Relaxed structures: SrZrTeO6

One point defect at a time was put into SrZrTeO6: O vacancy; Zr interstitial; Li interstitial. The perfect cell has 27 atoms. Its lattice was held, and the atoms relaxed.

A neutral O vacancy in SrZrTeO6 (P312), 27-atom cell, relaxed in r2SCAN:
26
Lattice="2.7081 4.6905 -5.2748 2.7081 -4.6905 -5.2748 -5.4162 0 -5.2748" pbc="T T T"
O -0.924 -1.766 -12.109
O -1.073 1.683 -12.073
Sr -2.662 -4.626 -10.539
Sr -0.172 -0.179 -10.457
O 1.147 1.527 -9.079
O -1.646 -2.842 -9.043
O 3.401 0.079 -9.007
O -2.031 0.182 -8.976
O -1.793 2.944 -9.011
O 0.861 -1.936 -8.924
Zr 0.136 3.002 -8.227
Zr 2.652 -1.623 -7.896
Zr -2.696 -1.519 -7.884
Te 2.775 1.517 -7.902
Te -2.695 1.634 -7.89
Te -0.083 -3.198 -7.785
O -1.08 1.857 -6.852
O 1.751 2.824 -6.892
O -0.982 -1.71 -6.766
O 2.077 0.095 -6.812
O -3.361 0.194 -6.81
O 1.65 -2.944 -6.719
Sr 0.015 0.085 -5.3
O -2.031 -0.002 -3.826
O 0.888 -1.808 -3.685
O 1.132 1.739 -3.714

A neutral O vacancy in SrZrTeO6 (P312), 27-atom cell, relaxed in PBEsol:
26
Lattice="2.7027 4.6813 -5.2502 2.7027 -4.6813 -5.2502 -5.4054 0 -5.2502" pbc="T T T"
O -0.93 -1.753 -12.041
O -1.059 1.68 -11.998
Sr -2.656 -4.606 -10.488
Sr -0.192 -0.179 -10.402
O 1.139 1.509 -9.06
O -1.657 -2.826 -9.016
O 3.405 0.069 -8.971
O -1.783 2.954 -8.976
O 0.865 -1.918 -8.902
O -2.03 0.171 -8.942
Zr 0.144 2.979 -8.202
Zr 2.645 -1.622 -7.862
Te 2.773 1.511 -7.861
Te -0.08 -3.189 -7.76
Zr -2.689 -1.516 -7.838
Te -2.69 1.633 -7.85
O 2.07 0.082 -6.766
O -3.358 0.188 -6.764
O -1.061 1.855 -6.814
O 1.732 2.819 -6.848
O 1.66 -2.939 -6.68
O -0.99 -1.702 -6.717
Sr 0.014 0.081 -5.275
O -2.018 -0.012 -3.815
O 0.889 -1.792 -3.669
O 1.121 1.739 -3.709

A neutral Zr interstitial in SrZrTeO6 (P312), 27-atom cell, relaxed in r2SCAN:
{"group": "R32", "cell": {"a": 9.381, "c": 15.824}, "sites": [["O", "18f", 0.0589, 0.8547, 0.7446], ["O", "18f", 0.078, 0.8696, 0.0825], ["O", "18f", 0.0887, 0.8918, 0.4346], ["Sr", "9d", 0, 0.3592, 0], ["Te", "3b", 0, 0, 0.5], ["Te", "6c", 0, 0, 0.1972], ["Zr", "3a", 0, 0, 0], ["Zr", "9e", 0, 0.6689, 0.5]]}

A neutral Zr interstitial in SrZrTeO6 (P312), 27-atom cell, relaxed in PBEsol:
{"group": "R32", "cell": {"a": 9.363, "c": 15.751}, "sites": [["O", "18f", 0.063, 0.8545, 0.745], ["O", "18f", 0.0777, 0.8722, 0.0836], ["O", "18f", 0.0889, 0.8904, 0.4339], ["Sr", "9d", 0, 0.359, 0], ["Te", "3b", 0, 0, 0.5], ["Te", "6c", 0, 0, 0.1956], ["Zr", "3a", 0, 0, 0], ["Zr", "9e", 0, 0.6676, 0.5]]}

A neutral Li interstitial in SrZrTeO6 (P312), 27-atom cell, relaxed in r2SCAN:
{"group": "R32", "cell": {"a": 9.381, "c": 15.824}, "sites": [["Li", "3a", 0, 0, 0], ["O", "18f", 0.077, 0.8849, 0.095], ["O", "18f", 0.0771, 0.8778, 0.7597], ["O", "18f", 0.0839, 0.8873, 0.4319], ["Sr", "9d", 0, 0.3442, 0], ["Te", "3b", 0, 0, 0.5], ["Te", "6c", 0, 0, 0.1728], ["Zr", "9e", 0, 0.6666, 0.5]]}

A neutral Li interstitial in SrZrTeO6 (P312), 27-atom cell, relaxed in PBEsol:
{"group": "R32", "cell": {"a": 9.363, "c": 15.751}, "sites": [["Li", "3a", 0, 0, 0], ["O", "18f", 0.0767, 0.8836, 0.0944], ["O", "18f", 0.0775, 0.8767, 0.7586], ["O", "18f", 0.0845, 0.8865, 0.4313], ["Sr", "9d", 0, 0.3435, 0], ["Te", "3b", 0, 0, 0.5], ["Te", "6c", 0, 0, 0.1733], ["Zr", "9e", 0, 0.6665, 0.5]]}
